Relaxed structures: F-43m AlAs(110) on F-43m BeSe(100)

6 cells of AlAs(110) on 10 of BeSe(100), with [1-10] along [02-1]; the film is strained by +1.7% and −4.1% in the plane and +0.2% along its normal. The learned potential PET-MAD placed the film on the substrate, for up to three pairs of terminations. DFT then relaxed up to 6 Å on each side of the interface, with the rest of the substrate held and the rest of the film rigid, and the same atoms of each slab alone.

The interface (54 Al, 54 As, 70 Be and 70 Se atoms), relaxed in r2SCAN+rVV10:
248
Lattice="-3.6455 10.9365 0 -10.9365 -3.6455 0 0 0 48" pbc="T T F"
Be -9.101 -1.821 6.857
Se -5.467 -0.166 6.932
Se -9.114 0.169 6.932
Se -1.823 0.169 6.932
Be -12.747 1.825 6.857
Be -5.456 1.825 6.857
Se -9.112 3.479 6.932
Se -1.821 3.479 6.932
Se -12.759 3.814 6.932
Se -5.468 3.814 6.932
Be -9.101 5.47 6.857
Se -12.758 7.125 6.932
Se -5.467 7.125 6.932
Se -9.114 7.46 6.932
Be -5.456 9.116 6.857
Be -10.935 -3.645 8.268
Be -10.936 -0.004 8.271
Be -7.29 0 8.268
Be -3.645 -0.004 8.271
Be -10.935 3.646 8.268
Be -7.29 3.641 8.271
Be -3.644 3.646 8.268
Be -10.936 7.287 8.271
Be -7.29 7.291 8.268
Be -3.645 7.287 8.271
Se -10.93 -1.826 9.577
Se -7.296 -1.824 9.574
Se -10.942 1.822 9.574
Se -7.284 1.82 9.577
Se -3.651 1.822 9.574
Se -10.93 5.465 9.577
Se -7.296 5.467 9.574
Se -3.639 5.465 9.577
Se -7.284 9.111 9.577
Se -3.651 9.113 9.574
Be -9.113 -1.823 10.863
Be -5.468 -1.822 10.853
Be -9.114 1.823 10.853
Be -5.468 1.823 10.863
Be -1.823 1.823 10.853
Be -12.759 5.469 10.853
Be -9.113 5.468 10.863
Be -5.468 5.469 10.853
Be -1.822 5.468 10.863
Be -5.468 9.114 10.863
Se -9.114 0 12.137
Se -5.468 0 12.137
Se -1.823 0 12.137
Se -12.759 3.646 12.137
Se -9.114 3.645 12.137
Se -5.468 3.646 12.137
Se -1.823 3.646 12.137
Se -12.759 7.291 12.137
Se -9.114 7.291 12.137
Se -5.468 7.291 12.137
Be -10.937 0 13.426
Be -7.291 0 13.426
Be -3.646 0 13.426
Be 0 0 13.426
Be -10.937 3.646 13.426
Be -7.291 3.646 13.426
Be -3.646 3.646 13.426
Be -10.937 7.291 13.426
Be -7.291 7.291 13.426
Be -3.646 7.291 13.426
Se -10.937 -1.823 14.715
Se -7.291 -1.823 14.715
Se -10.937 1.823 14.715
Se -7.291 1.823 14.715
Se -3.646 1.823 14.715
Se -10.937 5.468 14.715
Se -7.291 5.468 14.715
Se -3.646 5.468 14.715
Se -7.291 9.114 14.715
Se -3.646 9.114 14.715
Be -9.114 -1.823 16.004
Be -5.468 -1.823 16.004
Be -9.114 1.823 16.004
Be -5.468 1.823 16.004
Be -1.823 1.823 16.004
Be -12.759 5.468 16.004
Be -9.114 5.468 16.004
Be -5.468 5.468 16.004
Be -1.823 5.468 16.004
Be -5.468 9.114 16.004
Se -9.114 0 17.293
Se -5.468 0 17.293
Se -1.823 0 17.293
Se -12.759 3.646 17.293
Se -9.114 3.645 17.293
Se -5.468 3.646 17.293
Se -1.823 3.646 17.293
Se -12.759 7.291 17.293
Se -9.114 7.291 17.293
Se -5.468 7.291 17.293
Be -10.928 -3.632 18.58
Be -10.928 0.019 18.573
Be -7.297 0.002 18.582
Be -3.638 0.005 18.567
Be -10.936 3.633 18.58
Be -7.299 3.617 18.579
Be -3.651 3.647 18.58
Be -10.947 7.319 18.599
Be -7.292 7.282 18.564
Be -3.64 7.259 18.574
Se -10.856 -1.776 19.836
Se -3.613 1.823 19.827
Se -10.975 5.454 19.82
Se -7.323 5.451 19.814
Se -3.631 9.073 19.827
Se -7.253 -1.762 19.913
Se -10.974 1.815 19.925
Se -7.337 1.787 19.91
Se -3.69 5.463 19.91
Se -7.279 9.105 19.862
Be -5.431 1.832 21.086
Be -1.743 1.853 21.081
Be -12.774 5.526 21.136
Be -9.157 5.549 21.057
Be -5.436 9.189 21.075
Be -9.089 -1.811 21.216
Be -9.167 1.86 21.234
Be -5.596 5.363 21.174
Be -1.876 5.393 21.24
Be -9.057 9.059 21.2
Se -1.434 0.024 22.234
Se -5.46 3.536 22.372
Se -9.329 3.777 22.398
Se -8.904 7.236 22.416
Se -12.597 7.297 22.376
Se -5.276 0.079 22.541
Se -1.929 3.574 22.513
Se -12.946 3.685 22.586
Se -5.681 7.129 22.676
Se -9.127 0.029 22.78
Be -3.234 -0.267 23.146
Be -3.802 6.289 23.11
Be -7.374 3.512 23.214
Be -10.717 7.758 23.254
Be -11.109 0.654 23.409
Al -9.942 4.168 25.03
As -4.08 5.137 25.024
Al -6.286 6.059 25.018
As -10.136 -2.986 25.118
As -6.643 -1.923 25.091
Al -5.231 0.006 25.114
As -11.286 2.181 25.117
Al -8.831 -0.987 25.245
As -2.921 -0.603 25.264
As -7.597 3.988 25.293
Al -2.488 6.918 25.268
Al -1.384 1.19 25.679
As -10.796 5.758 26.881
As -5.286 1.65 26.988
Al -3.954 3.724 27.025
As -7.153 7.154 27.032
Al -9.507 7.812 27.037
As -3.382 8.386 27.034
Al -13.045 6.794 27.087
Al -5.737 9.064 27.14
As -8.85 0.492 27.178
Al -7.498 2.517 27.209
As -1.707 2.95 27.245
Al -11.124 1.185 27.283
Al -4.795 0.32 29.041
Al -10.352 4.594 29.037
As -9.766 -2.888 29.145
As -6.122 -1.734 29.065
Al -8.39 -0.905 29.127
As -2.492 -0.478 29.108
Al -1.133 1.515 29.145
As -4.418 4.99 29.074
Al -6.691 5.809 29.063
Al -3.055 7.009 29.066
As -11.701 2.591 29.158
As -8.059 3.819 29.16
As -8.911 0.433 31.104
Al -11.201 1.225 31.104
As -5.265 1.648 31.104
Al -7.555 2.44 31.104
As -1.62 2.863 31.104
Al -3.91 3.656 31.104
As -10.733 5.901 31.104
Al -13.023 6.694 31.104
As -7.088 7.116 31.104
Al -9.378 7.909 31.104
As -3.442 8.331 31.104
Al -5.732 9.124 31.104
As -9.822 -2.909 33.111
As -6.176 -1.694 33.111
Al -8.466 -0.901 33.111
As -2.531 -0.479 33.111
Al -4.821 0.314 33.111
Al -1.176 1.529 33.111
As -11.645 2.559 33.111
As -7.999 3.774 33.111
Al -10.289 4.567 33.111
As -4.354 4.99 33.111
Al -6.644 5.782 33.111
Al -2.998 6.997 33.111
As -8.911 0.433 35.118
Al -11.201 1.225 35.118
As -5.265 1.648 35.118
Al -7.555 2.44 35.118
As -1.62 2.863 35.118
Al -3.91 3.656 35.118
As -10.733 5.901 35.118
Al -13.023 6.694 35.118
As -7.088 7.116 35.118
Al -9.378 7.909 35.118
As -3.442 8.331 35.118
Al -5.732 9.124 35.118
As -9.813 -2.937 37.144
As -6.167 -1.722 37.144
Al -8.461 -0.917 37.101
As -2.522 -0.506 37.144
Al -4.815 0.298 37.101
Al -1.17 1.513 37.101
As -11.635 2.532 37.144
As -7.99 3.747 37.144
Al -10.284 4.551 37.101
As -4.344 4.962 37.144
Al -6.638 5.766 37.101
Al -2.993 6.981 37.101
As -8.908 0.442 39.101
As -5.263 1.657 39.101
As -1.617 2.872 39.101
As -10.731 5.91 39.101
As -7.086 7.125 39.101
As -3.44 8.341 39.101
Al -11.202 1.245 39.228
Al -7.556 2.461 39.228
Al -3.911 3.676 39.228
Al -13.024 6.714 39.228
Al -9.379 7.929 39.228
Al -5.733 9.144 39.228
Al -8.325 -1.321 40.646
Al -4.68 -0.106 40.646
Al -1.034 1.109 40.646
Al -10.148 4.147 40.646
Al -6.503 5.362 40.646
Al -2.857 6.578 40.646
As -9.765 -3.072 41.357
As -6.12 -1.857 41.357
As -2.474 -0.641 41.357
As -11.588 2.397 41.357
As -7.942 3.612 41.357
As -4.297 4.827 41.357

The strained slab of F-43m AlAs(110) alone (54 Al and 54 As atoms), relaxed in r2SCAN+rVV10:
108
Lattice="-3.6455 10.9365 0 -10.9365 -3.6455 0 0 0 30.24" pbc="T T F"
As -11.45 2.217 6.864
As -7.805 3.433 6.864
As -4.159 4.648 6.864
As -13.273 7.686 6.864
As -9.627 8.901 6.865
As -5.981 10.116 6.864
Al -8.189 -1.489 7.574
Al -4.543 -0.274 7.573
Al -0.898 0.941 7.573
Al -10.012 3.979 7.573
Al -6.367 5.194 7.573
Al -2.72 6.409 7.574
Al -11.066 1.066 9.002
Al -7.421 2.282 9.002
Al -3.775 3.497 9.002
Al -12.889 6.535 9.002
Al -9.243 7.75 9.002
Al -5.597 8.965 9.002
As -8.774 0.266 9.12
As -5.128 1.481 9.12
As -1.483 2.696 9.12
As -10.596 5.734 9.12
As -6.951 6.949 9.12
As -3.305 8.164 9.12
As -9.673 -3.112 11.08
As -6.027 -1.896 11.08
Al -8.321 -1.091 11.126
As -2.381 -0.681 11.08
Al -4.675 0.125 11.126
Al -1.03 1.34 11.126
As -11.495 2.357 11.08
As -7.85 3.572 11.08
Al -10.144 4.378 11.126
As -4.204 4.787 11.08
Al -6.498 5.593 11.126
Al -2.853 6.808 11.126
As -8.77 0.255 13.11
Al -11.059 1.047 13.111
As -5.124 1.47 13.11
Al -7.414 2.262 13.111
As -1.479 2.685 13.11
Al -3.768 3.478 13.111
As -10.592 5.723 13.11
Al -12.882 6.515 13.111
As -6.947 6.938 13.11
Al -9.237 7.731 13.111
As -3.301 8.153 13.11
Al -5.591 8.946 13.111
As -9.681 -3.087 15.117
As -6.035 -1.872 15.117
Al -8.325 -1.079 15.118
As -2.39 -0.657 15.117
Al -4.68 0.136 15.118
Al -1.034 1.351 15.118
As -11.504 2.381 15.117
As -7.858 3.596 15.117
Al -10.148 4.389 15.118
As -4.213 4.811 15.117
Al -6.503 5.604 15.118
Al -2.857 6.819 15.118
As -8.77 0.255 17.124
Al -11.059 1.047 17.125
As -5.124 1.47 17.124
Al -7.414 2.262 17.125
As -1.479 2.685 17.124
Al -3.768 3.478 17.125
As -10.592 5.723 17.124
Al -12.882 6.515 17.125
As -6.947 6.938 17.124
Al -9.237 7.731 17.125
As -3.301 8.153 17.124
Al -5.591 8.946 17.125
Al -8.32 -1.095 19.107
Al -4.674 0.12 19.107
Al -1.029 1.335 19.107
Al -10.143 4.373 19.107
Al -6.497 5.588 19.107
Al -2.852 6.803 19.107
As -9.671 -3.115 19.15
As -6.026 -1.9 19.15
As -2.381 -0.684 19.15
As -11.494 2.354 19.15
As -7.849 3.569 19.15
As -4.203 4.784 19.15
As -8.767 0.264 21.107
As -5.122 1.479 21.107
As -1.476 2.694 21.107
As -10.59 5.732 21.107
As -6.944 6.947 21.107
As -3.299 8.162 21.107
Al -11.061 1.067 21.234
Al -7.415 2.282 21.234
Al -3.77 3.498 21.234
Al -12.883 6.535 21.234
Al -9.238 7.751 21.234
Al -5.592 8.966 21.234
Al -8.184 -1.499 22.652
Al -4.539 -0.284 22.652
Al -0.893 0.931 22.652
Al -10.007 3.969 22.652
Al -6.361 5.184 22.652
Al -2.716 6.4 22.652
As -11.447 2.218 23.364
As -7.801 3.434 23.364
As -4.156 4.649 23.364
As -13.27 7.687 23.364
As -9.624 8.902 23.364
As -5.979 10.117 23.364

The interface (54 Al, 54 As, 70 Be and 70 Se atoms), relaxed in r2SCAN+rVV10:
248
Lattice="-3.6455 10.9365 0 -10.9365 -3.6455 0 0 0 50.4" pbc="T T F"
Se -5.472 -0.001 7.285
Se -9.117 3.645 7.285
Se -1.826 3.645 7.285
Se -12.763 7.29 7.285
Se -5.472 7.29 7.285
Be -11.416 -0.001 8.835
Be -6.823 -0.001 8.833
Be -4.125 -0.001 8.835
Be -10.468 3.644 8.833
Be -7.77 3.645 8.835
Be -3.177 3.644 8.833
Be -14.114 7.29 8.833
Be -11.416 7.29 8.835
Be -6.823 7.29 8.833
Be -4.125 7.29 8.835
Se -10.936 -1.824 9.99
Se -7.295 -1.823 9.992
Se -10.94 1.822 9.992
Se -7.291 1.821 9.99
Se -3.649 1.822 9.992
Se -10.936 5.466 9.99
Se -7.295 5.468 9.992
Se -3.645 5.466 9.99
Se -7.291 9.112 9.99
Se -3.649 9.113 9.992
Be -9.116 -1.798 11.291
Be -12.761 1.847 11.291
Be -9.115 1.795 11.287
Be -5.47 1.847 11.291
Be -1.824 1.795 11.287
Be -12.761 5.441 11.287
Be -5.47 5.441 11.287
Be -9.116 5.493 11.291
Be -9.115 9.086 11.287
Be -5.47 9.138 11.291
Se -9.113 0 12.581
Se -5.468 -0.004 12.558
Se -1.822 0 12.581
Se -12.758 3.645 12.581
Se -9.113 3.642 12.558
Se -5.468 3.645 12.581
Se -1.822 3.642 12.558
Se -12.758 7.287 12.558
Se -9.113 7.291 12.581
Se -5.468 7.287 12.558
Be -10.937 0 13.849
Be -7.291 0 13.849
Be -3.646 0 13.849
Be 0 0 13.849
Be -10.937 3.646 13.849
Be -7.291 3.646 13.849
Be -3.646 3.646 13.849
Be -10.937 7.291 13.849
Be -7.291 7.291 13.849
Be -3.646 7.291 13.849
Se -10.937 -1.823 15.138
Se -7.291 -1.823 15.138
Se -10.937 1.823 15.138
Se -7.291 1.823 15.138
Se -3.646 1.823 15.138
Se -10.937 5.468 15.138
Se -7.291 5.468 15.138
Se -3.646 5.468 15.138
Se -7.291 9.114 15.138
Se -3.646 9.114 15.138
Be -9.114 -1.823 16.427
Be -5.468 -1.823 16.427
Be -9.114 1.823 16.427
Be -5.468 1.823 16.427
Be -1.823 1.823 16.427
Be -12.759 5.468 16.427
Be -9.114 5.468 16.427
Be -5.468 5.468 16.427
Be -1.823 5.468 16.427
Be -5.468 9.114 16.427
Se -9.114 0 17.715
Se -5.468 0 17.715
Se -1.823 0 17.715
Se -12.759 3.646 17.715
Se -9.114 3.645 17.715
Se -5.468 3.646 17.715
Se -1.823 3.646 17.715
Se -12.759 7.291 17.715
Se -9.114 7.291 17.715
Se -5.468 7.291 17.715
Be -10.937 0 19.004
Be -7.291 0 19.004
Be -3.646 0 19.004
Be 0 0 19.004
Be -10.937 3.646 19.004
Be -7.291 3.646 19.004
Be -3.646 3.646 19.004
Be -10.937 7.291 19.004
Be -7.291 7.291 19.004
Be -3.646 7.291 19.004
Se -10.947 -1.847 20.246
Se -3.697 1.812 20.248
Se -7.305 -1.818 20.296
Se -10.922 1.823 20.305
Se -7.333 1.821 20.337
Se -10.936 5.464 20.272
Se -7.328 5.469 20.323
Se -3.627 5.478 20.297
Se -7.329 9.075 20.287
Se -3.662 9.107 20.313
Be -1.87 1.765 21.468
Be -12.729 5.457 21.548
Be -9.155 -1.81 21.553
Be -12.722 1.76 21.6
Be -5.485 1.821 21.581
Be -9.184 5.483 21.627
Be -5.469 5.483 21.553
Be -5.526 9.03 21.577
Be -9.137 9.091 21.609
Be -9.16 1.777 21.676
Se -1.67 3.482 22.739
Se -2.047 -0.067 22.801
Se -12.763 7.293 22.802
Se -5.513 0.001 22.853
Se -12.713 3.703 22.918
Se -9.156 3.654 22.943
Se -5.41 3.676 22.855
Se -5.45 7.234 22.914
Se -9.157 -0.1 22.986
Se -9.27 7.29 22.984
Be -0.137 0.039 23.671
Be -3.44 3.933 23.77
Be -7.25 3.606 24.12
Be -7.326 7.3 24.117
Be -7.289 -0.186 24.201
Be -3.847 0.019 24.297
Be -10.955 3.586 24.255
Be -3.575 7.188 24.275
Be -11.171 7.798 24.342
Be -10.413 -0.596 24.807
Se -7.074 1.801 25.236
Se -2.573 5.295 25.159
Se -7.772 9.057 25.347
Se -11.002 -2.602 25.441
Se -7.394 5.457 25.444
As -3.96 1.601 26.302
Al -7.499 -1.478 26.38
As -11.578 7.03 26.439
Al -4.257 7.778 26.409
As -10.622 3.521 26.467
As -9.565 -0.117 26.798
Al -3.569 3.948 26.8
Al -8.712 2.089 26.891
Al -9.616 5.695 26.876
Al -1.875 0.647 26.975
As -5.459 5.58 27.009
As -6.142 9.209 27.079
As -6.173 -1.023 28.505
Al -5.282 1.225 28.476
Al -12.02 3.029 28.519
Al -13.051 6.701 28.498
As -3.047 8.082 28.569
As -1.977 4.388 28.67
Al -10.846 -0.571 28.77
As -7.288 2.617 28.792
Al -7.779 8.638 28.815
As -0.491 0.756 28.913
As -8.545 6.332 28.918
Al -6.64 4.917 28.996
Al -7.417 -1.463 30.626
As -4.013 1.649 30.612
As -10.714 3.472 30.62
As -9.45 -0.122 30.73
Al -8.666 2.153 30.741
Al -3.179 3.929 30.732
As -11.909 7.18 30.656
Al -4.338 7.656 30.656
Al -1.984 0.324 30.77
As -5.116 5.362 30.802
Al -9.963 5.781 30.788
As -6.38 8.971 30.771
As -6.105 -1.046 32.718
Al -10.781 -0.579 32.718
As -0.637 0.776 32.718
Al -5.313 1.244 32.718
As -7.32 2.599 32.718
Al -11.996 3.066 32.718
As -1.852 4.422 32.718
Al -6.528 4.889 32.718
As -8.535 6.245 32.718
Al -13.211 6.712 32.718
As -3.067 8.068 32.718
Al -7.743 8.535 32.718
Al -7.439 -1.49 34.726
As -9.447 -0.135 34.725
Al -1.971 0.332 34.726
As -3.978 1.688 34.725
Al -8.654 2.155 34.726
As -10.662 3.511 34.725
Al -3.186 3.978 34.726
As -5.194 5.333 34.725
Al -9.869 5.801 34.726
As -11.877 7.156 34.725
Al -4.401 7.623 34.726
As -6.409 8.979 34.725
As -6.105 -1.046 36.732
Al -10.781 -0.579 36.733
As -0.637 0.776 36.732
Al -5.313 1.244 36.733
As -7.32 2.599 36.732
Al -11.996 3.066 36.733
As -1.852 4.422 36.732
Al -6.528 4.889 36.733
As -8.535 6.245 36.732
Al -13.211 6.712 36.733
As -3.067 8.068 36.732
Al -7.743 8.535 36.733
Al -7.455 -1.496 38.715
Al -1.987 0.327 38.715
Al -8.67 2.15 38.715
Al -3.202 3.972 38.715
Al -9.885 5.795 38.715
Al -4.417 7.618 38.715
As -9.474 -0.144 38.758
As -4.006 1.679 38.758
As -10.69 3.501 38.758
As -5.221 5.324 38.758
As -11.905 7.147 38.758
As -6.436 8.97 38.758
As -6.096 -1.048 40.715
As -0.627 0.774 40.715
As -7.311 2.597 40.715
As -1.843 4.42 40.715
As -8.526 6.243 40.715
As -3.058 8.065 40.715
Al -10.761 -0.578 40.842
Al -5.292 1.245 40.842
Al -11.976 3.068 40.842
Al -6.508 4.89 40.842
Al -13.191 6.713 40.842
Al -7.723 8.536 40.842
Al -7.859 -1.632 42.26
Al -2.39 0.191 42.26
Al -9.074 2.014 42.26
Al -3.606 3.837 42.26
Al -10.289 5.659 42.26
Al -4.821 7.482 42.26
As -9.61 -0.192 42.972
As -4.141 1.631 42.972
As -10.825 3.454 42.972
As -5.356 5.277 42.972
As -12.04 7.099 42.972
As -6.572 8.922 42.972
